Crystal record: LaInPo2 (Amm2)

The starting structure is a guess, made by putting other elements into another crystal's structure, with its cell estimated from like compounds, by learned potentials and a fit to DFT's volumes.

How was it computed?
We optimised the atoms and lattice with plane-wave HSE06 in our DFT code, keeping the symmetry. We then ran r2SCAN+rVV10+SOC (our DFT code) on the result. For comparison we relaxed it with the machine-learned potential PET-MAD-S 1.6.

Computing times, on virtual CPUs of a shared AMD EPYC server
Method | k-points | One run
HSE06 (our DFT code) | 6×7×7 | 89 s on 8 CPUs
r2SCAN (our DFT code) | 6×7×7 | 90 s on 1 CPU
r2SCAN+rVV10+SOC (our DFT code) | 6×7×7 | 1.9 min on 2 CPUs
TM (VASP) | 6×7×7 | not given
HISS+SOC (our DFT code) | 4×4×4 | 5.7 min on 6 CPUs
PET-MAD-S 1.6 | n/a | under 1 s on 1 CPU
One run is the wall time to compute the 4-atom cell from scratch, at fixed geometry with those k-points, plus any analysis of its bands, orbitals and charges, which differs between methods.

Spin-orbit coupling splits the 6p bands of Po by 2 eV or more, so the gaps, masses and densities of states of a method without it are rough.

Where are the atoms?
The crystal is orthorhombic (Amm2). Its primitive cell in extended XYZ format, in Å:
4
Lattice="4.7585 0 0 0 2.27 6.166 0 -2.27 6.166" pbc="T T T"
In 2.379 0 9.971
La 0 0 0.007
Po 0 0 3.593
Po 2.379 0 7.021

What does the calculation predict?
Property | Method and value
Band gap (eV) | HSE06 gives 0.36, r2SCAN+rVV10+SOC gives 0.16
Formation energy (eV/atom) | HSE06 gives −1.102, PET-MAD-S 1.6 gives −1.060
Volume per atom (Å³) | HSE06 gives 33.30, PET-MAD-S 1.6 gives 33.42
Bulk modulus (GPa) | PET-MAD-S 1.6 gives 44
Shear modulus (GPa) | PET-MAD-S 1.6 gives 24
Debye temperature from elasticity (K) | PET-MAD-S 1.6 gives 175

In HSE06 the gap is nearly direct. Local-orbital vdW-DF in the program SIESTA disagrees on the volume per atom, giving 36.64 Å³.

What is known of its stability?
At 0 K, PBEsol in our DFT code finds no imaginary vibration at the zone centre.